Relaxed structures: MoPd on amorphous ZrO2

The learned potential PET-MAD made the oxide and the electrode by melting and quenching. DFT then relaxed the atoms toward forces of 0.1 eV/Å.

A periodic stack of oxide and electrode (Mo40O84Pd40Zr42), relaxed in r2SCAN:
206
Lattice="10.5 0 0 0 10.5 0 0 0 26.3045" pbc="T T T"
Zr 2.603 7.667 0.016
Zr 10.034 0.048 0.218
Zr 2.487 2.482 0.268
Zr 7.828 2.819 0.501
O 1.15 9.279 0.576
Zr 10.156 5.511 0.695
O 3.736 3.917 0.922
O 4.027 6.457 1.143
O 1 1.299 1.242
O 1.332 6.505 1.21
O 3.607 8.996 1.184
O 6.199 9.62 1.183
O 1.175 3.899 1.309
O 3.646 1.151 1.37
O 6.583 7.126 1.532
O 6.37 1.674 1.552
O 6.367 4.321 1.588
O 8.969 1.32 1.747
O 9.107 4.002 1.742
O 8.883 9.224 1.686
O 9.26 6.517 2.237
Zr 2.249 10.284 2.168
Zr 2.702 5.168 2.251
Zr 4.888 8.017 2.496
Zr 7.463 10.478 2.601
Zr 0.016 2.497 2.703
Zr 7.42 5.787 2.849
Zr 5.824 2.943 3.174
Zr 9.624 8.157 3.429
O 0.86 9.26 3.407
O 3.239 6.861 3.511
O 1.753 1.569 3.642
O 4.137 4.286 3.666
O 5.961 9.351 3.735
O 3.387 9.51 3.743
O 7.186 1.558 3.917
O 1.558 4.296 3.855
O 5.747 6.693 3.876
O 4.601 1.694 4.198
O 6.87 4.301 4.23
O 9.801 1.664 4.395
O 8.126 7.054 4.429
O 8.445 9.634 4.364
O 0.375 6.952 4.573
Zr 3.03 2.906 4.9
Zr 2.044 8.102 4.861
O 9.335 4.561 5.2
Zr 4.557 10.344 5.231
Zr 4.362 5.943 5.293
Zr 6.742 8.139 5.441
Zr 0.837 0.935 5.648
Zr 0.665 5.047 5.598
Zr 8.069 0.932 5.681
O 4.51 8.201 5.747
O 2.979 1.026 5.907
O 2.433 6.31 5.936
O 1.295 3.011 6.06
O 1.443 9.494 6.12
O 6.416 10.207 6.106
Zr 7.677 4.528 6.221
O 4.204 4.122 6.298
O 6.225 6.136 6.337
O 7.385 2.616 6.525
O 9.719 0.65 6.774
Pd 3.755 1.565 7.732
Pd 0.842 6.2 7.966
Pd 7.647 8.242 8.103
Pd 3.724 7.605 8.249
Mo 4.409 4.184 8.355
Mo 5.943 6.302 8.439
Pd 1.545 9.514 8.438
Pd 8.589 5.591 8.529
Pd 7.809 2.585 8.796
Pd 10.357 3.39 8.75
Pd 9.895 0.647 8.946
Pd 7.095 0.006 9.409
Pd 2.214 4.335 9.375
Pd 9.892 8.119 9.461
Pd 5.303 1.93 9.65
Pd 3.962 9.984 9.588
Mo 2.048 1.42 9.661
Mo 6.334 4.476 9.914
Mo 1.997 7.406 10.107
Pd 5.931 8.166 10.379
Mo 0.081 5.674 10.456
Mo 8.826 3.724 10.938
Pd 4.458 6.031 10.862
Mo 0.657 10.032 10.984
Pd 8.084 6.513 11.107
Mo 8.787 1.216 11.238
Pd 3.701 3.274 11.241
Mo 0.726 2.799 11.408
Pd 8.327 9.192 11.452
Pd 5.471 0.077 11.69
Mo 3.231 8.613 11.697
Mo 2.745 0.78 11.944
Pd 6.452 2.626 11.941
Mo 2.177 5.459 11.876
Mo 10.491 7.704 12.13
Pd 7.269 4.922 13.044
Pd 10.322 4.884 13.109
Mo 8.736 2.589 13.388
Mo 4.676 4.563 13.386
Mo 0.362 1.305 13.523
Pd 4.436 7.099 13.497
Pd 6.707 8.424 13.502
Mo 4.602 2.114 13.692
Mo 2.15 3.48 13.745
Pd 1.455 9.352 13.66
Pd 6.873 0.622 13.925
Pd 4.345 9.768 13.948
Pd 1.781 6.73 14.049
Mo 9.18 9.733 13.965
Pd 8.805 6.921 14.053
Pd 2.602 0.92 14.957
Mo 6.255 3.228 15.289
Pd 8.826 4.332 15.371
Mo 6.36 5.827 15.496
Mo 0.969 5.001 15.788
Mo 3.684 5.901 15.794
Mo 0.021 7.838 15.773
Mo 8.574 1.429 15.854
Mo 5.15 8.266 15.914
Mo 0.594 2.529 15.951
Mo 3.586 3.337 15.97
Mo 7.705 9.148 15.966
Mo 0.197 10.43 16.039
Mo 2.553 8.71 16.113
Mo 5.403 0.463 16.244
Pd 8.588 6.518 16.93
Mo 5.322 4.761 17.547
Pd 2.576 1.446 17.578
Pd 7.606 3.107 17.668
Mo 7.312 0.277 17.839
Mo 2.249 4.287 17.837
Pd 10.007 4.207 17.867
Mo 0.945 6.791 17.933
Pd 6.401 7.589 18.035
Pd 9.437 8.972 18.071
Pd 5.12 2.144 18.18
Mo 3.515 6.903 18.158
Mo 1.582 9.368 18.173
Mo 4.376 9.705 18.194
Pd 10.254 1.278 18.273
O 2.728 10.186 19.706
O 5.711 4.592 19.815
O 0.118 6.348 19.763
O 2.082 3.813 19.956
O 7.428 6.809 20.005
O 7.4 0.34 20.09
O 5.142 9.779 20.136
Zr 2.154 1.596 20.233
O 3.472 6.519 20.234
O 8.867 3.878 20.27
O 0.201 2.041 20.412
Zr 3.876 4.604 20.587
Zr 6.939 8.665 20.558
Zr 8.698 1.788 20.682
Zr 0.267 4.509 20.767
Zr 3.581 8.507 20.786
Zr 7.38 5.106 20.947
O 3.955 2.215 21.09
Zr 5.651 0.944 21.321
O 8.847 8.79 21.338
Zr 10.483 7.576 21.403
O 6.958 2.578 21.555
O 1.67 8.727 21.562
O 5.373 7.666 21.701
O 9.143 5.938 22.107
O 1.239 6.054 22.104
O 6.657 9.849 22.431
O 1.937 1.146 22.505
O 3.899 9.724 22.521
O 9.173 0.961 22.57
O 0.545 3.629 22.555
O 3.299 4.297 22.567
O 6.701 5.087 22.852
O 5.293 1.632 23.201
Zr 8.645 9.525 23.333
Zr 3.431 2.369 23.351
O 10.451 8.556 23.375
Zr 1.796 9.729 23.381
O 8.645 3.476 23.628
Zr 5.244 8.461 23.585
Zr 6.614 3.153 23.733
Zr 1.694 5.074 23.78
Zr 10.291 2.237 23.855
O 7.547 7.79 23.874
Zr 8.43 5.719 24.082
O 2.978 8.571 24.542
O 0.499 0.35 24.646
O 1.803 3.084 24.681
O 4.798 3.787 24.659
O 10.412 5.258 24.903
O 2.864 5.937 25.146
O 5.823 9.656 25.054
O 3.569 1.277 25.17
O 5.564 7.013 25.243
O 6.715 1.823 25.39
O 8.529 9.741 25.396
O 7.212 4.48 25.459
O 9.503 2.129 25.756
O 8.662 6.691 25.969
Zr 5.147 5.164 26.079
Zr 7.222 8.2 26.113
Zr 5.256 0.643 26.281

A periodic stack of oxide and electrode (Mo40O84Pd40Zr42), relaxed in r2SCAN:
206
Lattice="10.5 0 0 0 10.5 0 0 0 26.5446" pbc="T T T"
Zr 6.578 8.35 0.069
Zr 7.827 1.696 0.348
Zr 3.961 10.414 0.263
Zr 3.578 3.266 0.544
O 0.193 5.191 0.604
O 7.027 10.344 0.81
O 7.182 3.641 0.938
O 5.825 6.545 1.128
Zr 9.74 6.791 1.09
O 1.711 2.514 1.196
O 4.791 8.835 1.233
O 2.158 10.09 1.161
O 9.59 2.623 1.292
O 4.531 1.497 1.623
O 8.005 8.157 1.63
O 2.224 7.372 1.704
O 10.268 10.451 1.848
O 3.83 4.745 1.915
Zr 4.115 7.141 2.219
O 8.638 5.565 2.439
O 7.646 1.528 2.525
Zr 8.306 9.905 2.513
Zr 0.679 1.802 2.754
Zr 8.097 3.593 2.834
Zr 1.435 8.874 2.848
O 10.186 7.704 3.016
Zr 5.612 1.224 3.449
O 3.405 8.658 3.576
O 6.064 3.269 3.717
O 6.557 9.947 3.665
O 9.88 3.007 3.804
O 1.315 0.2 3.942
O 2.23 2.877 3.934
Zr 3.665 4.421 3.926
O 4.979 6.239 4.005
Zr 8.875 6.528 4.224
O 2.364 5.754 4.414
O 9.073 10.112 4.479
O 4.05 0.821 4.723
O 8.026 4.62 4.731
O 7.489 7.659 5.126
O 1.288 8.439 5.268
O 10.293 5.828 5.419
Zr 3.444 9.416 5.446
O 6.674 1.379 5.499
O 4.283 3.473 5.625
Zr 5.573 7.045 5.741
Zr 7.329 9.934 5.681
Zr 2.616 2.11 5.835
Zr 6.505 3.505 5.839
Zr 10.103 3.705 5.765
O 0.405 1.766 5.943
O 5.436 9.121 5.939
Zr 0.207 10.187 5.876
Zr 1.694 6.482 6.135
O 3.573 7.394 6.273
O 2.249 0.153 6.491
O 1.556 4.059 6.537
O 5.996 5.359 6.726
O 8.439 3.24 6.789
O 8.958 9.566 6.936
Pd 5.433 1.752 7.623
Pd 2.808 0.923 8.637
Pd 0.03 1.274 8.594
Mo 1.162 4.017 8.624
Pd 0.158 6.486 8.623
Pd 1.171 9.105 8.56
Mo 8.992 3.526 8.674
Pd 3.02 6.111 8.715
Mo 5.703 5.495 8.762
Pd 3.848 8.787 8.761
Mo 9.051 8.808 8.821
Mo 3.842 3.356 9.073
Pd 6.516 8.34 9.131
Pd 7.81 0.807 9.208
Mo 8.081 6.03 9.357
Mo 6.608 3.473 9.498
Mo 5.253 0.26 9.663
Mo 1.374 2.421 10.638
Mo 9.97 10.124 10.648
Pd 10.204 4.859 10.84
Mo 2.327 4.884 10.906
Mo 0.768 7.678 10.889
Mo 3.9 1.938 11.042
Pd 2.239 10.113 10.978
Mo 9.204 2.25 11.077
Pd 3.344 7.477 11.078
Mo 8.781 7.236 11.446
Pd 5.016 4.344 11.489
Mo 7.522 9.55 11.468
Pd 6.062 6.982 11.581
Mo 4.816 9.577 11.577
Pd 6.615 1.783 11.666
Pd 7.683 4.613 11.661
Mo 1.076 6.205 12.9
Pd 0.836 0.928 12.994
Mo 8.688 0.681 13.139
Pd 2.889 3.296 13.109
Pd 0.086 3.497 13.137
Pd 10.099 8.882 13.116
Mo 3.804 5.905 13.159
Pd 2.256 8.697 13.329
Pd 3.52 0.637 13.549
Pd 6.107 0.1 13.734
Mo 5.45 2.749 13.847
Pd 9.077 5.727 13.779
Mo 8.003 3.137 13.886
Mo 6.269 5.428 13.895
Mo 7.475 8.037 13.871
Mo 4.854 8.102 13.855
Mo 2.164 2.127 15.349
Pd 1.343 4.654 15.267
Pd 0.084 7.328 15.32
Pd 2.821 6.968 15.412
Mo 1.269 10.273 15.384
Pd 4.05 4.444 15.451
Pd 9.123 9.756 15.47
Mo 10.218 1.855 15.592
Mo 7.478 1.53 15.687
Pd 3.781 9.565 15.815
Mo 6.456 9.127 15.933
Mo 5.492 6.823 16.034
Mo 4.868 1.796 16.114
Mo 9.288 4.224 16.063
Mo 8.019 6.643 16.156
Mo 6.533 4.027 16.467
Pd 1.614 8.521 17.353
Pd 0.48 5.889 17.549
Pd 2.658 0.815 17.619
Pd 0.805 3.155 17.743
Mo 3.023 5.425 17.712
Pd 0.012 0.428 17.776
Pd 9.512 8.192 17.79
Pd 7.903 10.489 17.803
Mo 8.415 2.833 17.904
Pd 5.282 10.497 17.941
Pd 4.157 7.901 18.06
Mo 3.938 3.312 18.161
Mo 5.932 5.37 18.423
Mo 8.363 5.477 18.42
Pd 6.895 7.909 18.359
O 5.125 4.106 19.782
O 2.598 5.874 19.757
O 8.337 2.315 20.03
O 3.962 9.591 19.998
O 9.265 6.265 20.081
O 3.501 2.313 20.203
O 1.338 3.513 20.263
Zr 7.698 0.186 20.424
Zr 0.586 5.383 20.363
O 7.324 8.739 20.368
O 9.903 0.184 20.456
O 6.031 1.318 20.736
Zr 10.282 2.325 20.738
Zr 3.486 7.693 20.655
Zr 6.746 3.437 20.961
Zr 4.073 0.677 21.149
Zr 3.375 4.228 21.171
O 4.44 6.179 21.538
Zr 8.069 7.181 21.462
O 9.714 4.081 21.584
O 7.162 5.269 21.789
O 1.849 8.353 21.794
O 1.77 5.449 22.033
Zr 0.364 9.852 22.024
O 9.545 8.342 22.23
O 2.195 0.476 22.257
O 5.117 3.797 22.426
O 10.219 1.505 22.612
O 4.279 8.94 22.571
O 7.648 10.486 22.592
O 6.508 7.719 22.713
O 7.543 2.658 22.807
O 2.702 3.326 23.116
O 4.723 1.037 23.166
Zr 5.619 6.016 23.301
O 8.822 6.313 23.363
Zr 8.769 4.3 23.452
Zr 6.055 9.568 23.579
Zr 2.737 8.304 23.791
Zr 8.79 1.007 24.026
Zr 2.521 1.526 23.998
O 3.592 6.493 24.047
Zr 1.903 5.223 24.056
O 10.371 9.834 24.07
Zr 5.64 2.698 24.162
O 1.069 7.176 24.223
O 6.864 4.583 24.34
O 0.083 4.499 24.398
Zr 9.47 7.866 24.451
O 7.718 8.946 24.834
O 6.839 1.33 25.023
O 8.924 2.872 25.148
O 2.477 9.866 25.117
O 5.896 6.859 25.154
O 0.998 1.598 25.272
O 5.137 9.494 25.349
O 3.903 1.69 25.554
O 2.291 4.076 25.746
O 5.037 3.949 25.781
O 9.216 0.512 26.003
O 8.349 6.523 26.119
Zr 0.262 3.423 26.265
Zr 6.618 5.274 26.345
Zr 0.577 10.237 26.273
O 10.371 8.331 26.354

A periodic stack of oxide and electrode (Mo40O84Pd40Zr42), relaxed in r2SCAN:
206
Lattice="10.5 0 0 0 10.5 0 0 0 26.5443" pbc="T T T"
O 4.021 3.557 0.05
Zr 8.016 2.719 0.133
O 9.283 4.443 0.072
O 0.656 1.128 0.351
O 4.664 6.909 0.388
Zr 2.158 2.535 0.623
O 6.064 1.979 0.659
O 8.522 0.869 0.801
O 6.809 4.59 0.88
O 6.775 9.225 1.146
O 2.362 7.489 1.216
O 8.206 6.874 1.308
O 1.893 4.369 1.438
O 3.542 1.436 1.733
Zr 5.19 3.772 1.735
O 9.513 9.257 1.7
Zr 5.503 0.368 1.912
Zr 9.008 5.085 2.084
O 4.178 9.259 2.056
Zr 10.04 0.895 2.191
O 8.746 2.914 2.198
O 0.242 6.066 2.4
O 4.046 5.267 2.507
Zr 0.671 8.047 2.546
O 1.128 2.251 2.594
Zr 4.006 7.311 2.812
Zr 7.688 8.44 2.843
O 1.134 10.142 2.808
O 6.121 7.109 2.901
O 5.66 2.412 3.091
O 6.884 10.328 3.372
Zr 2.552 0.944 3.538
Zr 1.55 4.305 3.51
O 7.524 4.816 3.63
O 2.163 7.809 3.88
O 9.517 7.97 3.907
O 10.112 4.165 3.971
O 3.026 2.917 4.126
O 9.48 1.205 4.153
Zr 8.48 3.037 4.398
O 4.292 0.546 4.586
Zr 6.329 6.192 4.807
O 4.418 7.119 4.838
Zr 4.919 2.752 5.046
O 7.134 8.308 4.954
O 2.116 5.286 5.122
O 6.913 1.951 5.369
Zr 6.836 10.39 5.448
O 1.716 0.63 5.505
O 5.356 4.61 5.502
Zr 2.544 7.075 5.841
Zr 9.047 7.842 5.908
O 8.007 6.141 5.954
Zr 10.302 0.859 6.115
O 8.801 9.972 6.109
O 9.482 2.693 6.323
O 0.551 7.634 6.339
Zr 3.532 0.348 6.666
O 4.157 2.232 6.81
O 5.486 10.167 6.804
O 3.162 8.803 6.935
Pd 3.729 4.803 7.24
Pd 9.223 5.223 7.393
Mo 9.86 3.011 8.388
Mo 0.425 7.205 8.365
Pd 8.962 9.216 8.533
Pd 0.23 0.67 8.76
Pd 7.926 1.173 8.848
Pd 6.164 9.262 8.783
Pd 1.945 3.334 8.889
Pd 5.133 6.588 8.861
Mo 3.384 8.546 8.85
Pd 7.847 6.83 8.962
Pd 7.267 4.065 9.14
Pd 5.331 1.512 9.175
Mo 2.421 6.158 9.178
Pd 2.776 0.721 9.301
Mo 4.505 3.997 9.618
Mo 10.418 4.915 9.782
Mo 1.222 8.906 9.987
Mo 8.955 2.689 10.757
Mo 9.155 8.151 10.82
Pd 4.578 9.95 10.891
Mo 6.563 7.942 11.032
Mo 0.902 2.411 11.091
Mo 7.207 10.362 11.146
Mo 5.63 5.502 11.246
Pd 6.343 2.699 11.314
Mo 2.865 4.709 11.346
Pd 9.944 0.159 11.364
Pd 8.395 5.53 11.392
Mo 0.7 6.655 11.394
Pd 3.258 7.54 11.471
Pd 3.683 2.126 11.611
Pd 2.175 10.366 11.909
Mo 10.251 4.007 12.936
Mo 8.317 1.53 13.183
Mo 0.521 8.864 13.245
Mo 8.407 9.206 13.163
Mo 4.791 3.941 13.383
Mo 7.373 4.04 13.39
Mo 4.676 6.521 13.418
Pd 5.695 9.148 13.377
Pd 0.493 1.314 13.58
Mo 5.689 1.388 13.56
Mo 2.073 5.997 13.575
Mo 9.858 6.49 13.567
Pd 7.204 6.867 13.605
Mo 2.132 3.368 13.812
Pd 3.061 0.815 14.207
Pd 3.087 8.563 14.175
Mo 9.317 2.62 15.313
Mo 10.249 10.003 15.35
Mo 7.454 10.423 15.296
Mo 8.555 5.196 15.437
Mo 6.648 2.685 15.489
Mo 3.846 2.971 15.648
Mo 5.86 5.28 15.622
Mo 0.845 7.441 15.595
Mo 3.269 5.522 15.703
Mo 0.666 4.473 15.822
Pd 8.606 7.882 15.768
Mo 5.796 8.059 15.849
Mo 4.745 10.366 15.796
Pd 1.289 1.707 16.207
Pd 2.236 9.605 16.528
Pd 9.049 1.013 17.393
Mo 10.109 6.028 17.37
Pd 6.246 1.165 17.532
Pd 8.052 3.683 17.625
Pd 7.418 6.418 17.642
Mo 7.311 9.274 17.552
Pd 3.575 1.329 17.748
Pd 5.32 3.72 17.725
Pd 10.225 8.854 17.716
Pd 4.728 6.438 17.75
Pd 2.091 7.029 17.828
Pd 2.675 4.226 17.875
Pd 0.164 3.315 18.123
Pd 4.516 9.134 18.053
Pd 1.021 0.567 18.592
O 7.558 10.103 19.673
O 7.437 3.474 19.764
O 5.783 6.687 19.788
O 3.384 4.919 19.951
O 1.453 7.306 20.152
Zr 6.807 1.49 20.265
Zr 5.383 4.779 20.337
O 5.056 2.656 20.504
O 0.416 3.377 20.49
Zr 1.496 5.322 20.516
Zr 6.04 8.574 20.522
O 0.55 10.296 20.633
O 8.108 7.985 20.67
O 5.411 0.069 21.015
Zr 8.924 3.779 21.084
O 9.791 5.635 21.074
Zr 9.132 9.757 21.12
O 8.966 1.584 21.245
O 3.99 8.2 21.285
Zr 2.065 8.871 21.255
Zr 1.013 1.713 21.665
O 7.249 5.129 21.72
O 2.637 0.316 21.948
O 2.741 2.799 21.894
Zr 4.353 1.492 22.088
Zr 8.514 6.739 22.182
O 6.706 2.214 22.315
O 4.816 5.178 22.34
O 2.175 5.598 22.377
O 9.997 8.325 22.402
O 6.258 7.803 22.546
O 7.778 10.126 22.583
Zr 4.047 7 23.048
O 2.141 8.059 23.094
O 10.48 0.746 23.243
O 0.727 3.324 23.229
O 8.641 3.673 23.191
Zr 6.386 4.137 23.417
Zr 8.338 1.51 23.515
Zr 2.672 4.035 23.573
O 5.065 0.483 23.795
O 4.523 3.033 23.752
O 9.622 6.19 23.895
Zr 6.304 9.348 23.959
Zr 0.485 7.769 24.268
O 4.589 8.276 24.579
Zr 10.137 4.302 24.719
O 3.472 5.714 24.652
O 6.66 5.545 24.767
O 6.823 2.717 24.912
O 7.532 0.219 25.002
Zr 0.984 0.461 25.052
O 9.442 2.296 25.181
O 10.054 9.303 25.23
O 2.713 1.555 25.28
O 7.328 8.116 25.319
Zr 4.91 1.777 25.429
O 2.057 9.29 25.445
O 1.603 3.973 25.489
O 0.998 6.458 25.66
Zr 3.715 8.79 26.447
Zr 8.396 9.524 26.436
O 4.835 10.428 26.374
Zr 2.616 5.668 26.54
Zr 6.63 6.532 26.493

A periodic stack of oxide and electrode (Mo40O84Pd40Zr42), relaxed in r2SCAN:
206
Lattice="10.5 0 0 0 10.5 0 0 0 26.7346" pbc="T T T"
Zr 7.641 5.431 0.244
Zr 9.322 8.806 0.179
Zr 4.062 7.14 0.279
O 3.179 0.301 0.388
O 5.312 8.784 0.535
O 9.066 2.084 0.669
Zr 10.483 3.702 0.705
O 1.71 2.49 0.757
O 5.655 5.955 0.759
O 2.358 8.115 0.83
Zr 6.984 2.069 1.009
O 7.895 7.433 0.987
O 0.512 10.274 1.02
O 10.33 7.629 1.513
O 6.883 4.012 1.631
O 5.855 0.55 1.654
O 1.358 4.774 1.77
O 8.408 9.878 1.75
O 3.837 3.755 1.898
O 9.02 5.091 1.902
Zr 2.455 9.775 2.042
Zr 6.47 9.156 2.233
Zr 1.49 6.721 2.251
O 3.678 6.606 2.426
Zr 9.832 0.877 2.453
Zr 5.156 5.041 2.619
O 10.325 2.876 2.73
O 7.898 1.781 3.038
Zr 2.15 2.956 2.954
Zr 8.865 6.991 2.966
O 4.324 9.459 3.101
O 1.525 0.821 3.227
Zr 8.321 3.8 3.423
O 6.812 7.529 3.44
O 1.968 8.412 3.491
O 0.25 6.423 3.808
O 6.266 3.873 3.912
O 3.811 2.168 4.043
O 6.691 10.12 4.174
O 9.709 0.478 4.437
O 1.704 3.961 4.53
O 4.442 5.504 4.54
O 8.366 5.532 4.472
O 9.122 8.265 4.504
Zr 4.665 0.453 4.56
Zr 3.717 7.472 4.577
Zr 7.834 1.1 5.206
Zr 1.091 0.237 5.373
O 8.558 3.077 5.429
O 3.112 10.271 5.548
Zr 5.059 3.716 5.568
Zr 7.265 8.396 5.563
O 5.878 1.727 5.694
Zr 0.156 7.24 5.683
O 5.234 8.222 5.676
O 2.244 7.033 5.779
O 0.968 1.86 6.44
O 0.53 9.132 6.361
Zr 1.448 3.797 6.486
Zr 8.382 4.945 6.496
O 10.497 5.282 6.502
O 7.775 10.104 6.529
O 6.396 4.707 6.629
O 3.428 3.842 6.739
O 8.459 7.032 6.656
Pd 2.675 9.071 7.459
Pd 5.033 8.12 8.582
Pd 4.632 2.845 8.746
Pd 3.485 5.26 8.667
Pd 6.883 10.384 8.662
Pd 6.168 5.304 8.773
Pd 7.771 7.622 8.783
Mo 4.07 0.225 8.93
Pd 2.042 2.251 9.067
Pd 7.306 2.596 9.185
Pd 0.923 4.702 9.322
Pd 8.838 4.945 9.314
Pd 9.937 2.07 9.514
Pd 2.244 7.473 9.491
Pd 9.511 9.63 9.452
Mo 1.549 10.07 9.635
Mo 5.482 1.174 10.665
Mo 4.551 6.522 10.727
Mo 6.466 8.878 10.782
Mo 3.823 9.237 10.85
Mo 3.347 3.879 10.937
Mo 5.827 3.922 10.98
Pd 8.044 0.789 11.125
Mo 7.09 6.452 11.062
Pd 2.788 1.217 11.375
Mo 8.562 3.486 11.441
Pd 0.802 3.203 11.645
Pd 1.877 5.941 11.573
Pd 9.742 6.017 11.642
Mo 1.095 8.621 11.634
Mo 0.185 0.485 11.674
Mo 8.89 8.713 11.812
Pd 6.78 2.253 13.026
Mo 4.949 5.229 12.959
Pd 4.984 10.435 13.047
Pd 4.119 2.543 13.227
Pd 3.486 7.654 13.154
Mo 6.158 7.752 13.212
Mo 7.538 4.953 13.26
Mo 7.564 10.081 13.495
Pd 9.365 1.772 13.639
Mo 2.343 10.066 13.586
Pd 10.151 4.448 13.849
Pd 2.397 4.596 13.757
Mo 1.498 1.858 13.872
Pd 0.972 7.159 13.939
Pd 8.848 7.175 13.942
Pd 10.199 9.653 14.147
Pd 5.43 3.75 15.172
Mo 6.451 1.102 15.406
Mo 8.066 3.39 15.426
Mo 4.093 6.322 15.411
Mo 6.573 6.279 15.372
Mo 5.043 8.868 15.425
Mo 3.779 0.807 15.487
Mo 7.776 8.835 15.7
Mo 2.712 3.118 15.941
Mo 2.344 8.534 15.881
Mo 0.144 2.846 16.007
Mo 9.192 5.494 16.141
Pd 1.391 5.681 16.127
Mo 8.946 0.555 16.16
Mo 1.206 0.416 16.325
Mo 10.386 8.264 16.555
Mo 5.128 2.122 17.366
Pd 6.642 4.638 17.45
Mo 5.333 7.372 17.403
Pd 4.002 4.696 17.69
Pd 6.525 10.067 17.686
Pd 7.987 7.276 17.835
Mo 3.792 9.867 17.842
Pd 7.714 2.092 17.862
Mo 9.266 4.237 18.119
Pd 2.776 7.125 18.13
Mo 2.727 1.685 18.188
Pd 1.344 4.132 18.223
Mo 9.379 9.745 18.335
Pd 10.421 1.7 18.514
Pd 0.115 6.632 18.602
Mo 1.34 9.47 18.585
O 5.081 9.465 19.582
O 8.476 4.91 19.849
Zr 6.425 4.535 20.047
O 3.154 2.246 20.11
O 6.194 6.835 20.316
O 6.014 2.463 20.379
O 8.727 9.731 20.355
Zr 4.624 0.798 20.492
Zr 2.621 4.142 20.619
O 2.516 6.292 20.591
O 1.364 9.414 20.562
O 4.577 4.788 20.749
Zr 6.894 8.837 20.755
O 9.198 2.221 21.053
Zr 4.417 6.766 21.333
Zr 0.991 7.523 21.337
Zr 10.426 0.343 21.362
O 6.38 0.17 21.501
Zr 9.488 4.357 21.488
O 0.876 3.781 21.565
Zr 7.412 1.853 21.865
O 3.559 0.232 22.048
O 7.303 4.145 21.983
O 10.083 6.274 22.241
O 5.165 8.423 22.288
O 0.032 9.025 22.505
O 0.903 1.37 22.728
O 7.691 8.281 22.657
O 2.977 4.156 22.787
O 2.678 7.484 22.757
O 8.757 0.646 23.136
O 5.277 5.966 23.082
Zr 3.442 9.376 23.425
O 9.513 3.932 23.547
Zr 1.236 3.135 23.572
O 6.922 2.332 23.753
Zr 9.099 9.253 23.869
Zr 6.502 4.327 24.013
Zr 6.238 7.869 24.096
Zr 3.353 5.634 24.196
O 1.292 5.236 24.388
Zr 9.946 5.879 24.392
O 5.118 9.779 24.547
O 2.114 9.997 24.745
O 7.415 6.041 24.819
O 4.726 4.212 24.9
O 2.58 2.353 25.03
O 4.284 7.399 24.985
Zr 8.578 1.837 25.051
O 10.029 7.782 25.124
O 7.633 8.745 25.276
O 0.083 2.511 25.399
O 9.765 10.479 25.503
O 7.505 3.605 25.835
Zr 1.323 0.804 25.979
O 7.154 0.822 26.075
O 9.664 5.164 26.253
O 3.079 5.432 26.298
Zr 5.109 0.168 26.366
Zr 3.532 3.381 26.525
O 5.123 2.244 26.672
